Relaxed crystal structures

Mg2TiO4 (P4122), relaxed in HSE06:
{"group": "P4_122", "cell": {"a": 5.972, "c": 8.383}, "sites": [["Mg", "4a", 0, 0.2487, 0], ["Mg", "4c", 0.2521, 0.2521, 0.375], ["Ti", "4b", 0.5, 0.2371, 0], ["O", "8d", 0.0276, 0.2639, 0.7516], ["O", "8d", 0.2615, 0.4831, 0.9827]]}

TiSn2O4 (P42/mbc), relaxed in HSEsol:
{"group": "P4_2/mbc", "cell": {"a": 8.442, "c": 5.859}, "sites": [["Ti", "4d", 0, 0.5, 0.25], ["Sn", "8h", 0.1466, 0.1627, 0], ["O", "8g", 0.3368, 0.8368, 0.25], ["O", "8h", 0.0977, 0.6191, 0]]}

Hf2TiO6 (P42/mnm), relaxed in HSE06:
{"group": "P4_2/mnm", "cell": {"a": 4.751, "c": 9.396}, "sites": [["Hf", "4e", 0, 0, 0.333], ["Ti", "2a", 0, 0, 0], ["O", "4f", 0.2954, 0.2954, 0], ["O", "8j", 0.3098, 0.3098, 0.3417]]}

Hf2TiO6 (Pbcn), relaxed in HSE06:
{"group": "Pbcn", "cell": {"a": 14.411, "b": 5.596, "c": 5.099}, "sites": [["Ti", "4c", 0, 0.1682, 0.25], ["Hf", "8d", 0.1627, 0.3101, 0.727], ["O", "8d", 0.0866, 0.383, 0.3902], ["O", "8d", 0.0727, 0.1025, 0.9349], ["O", "8d", 0.2593, 0.0992, 0.5515]]}
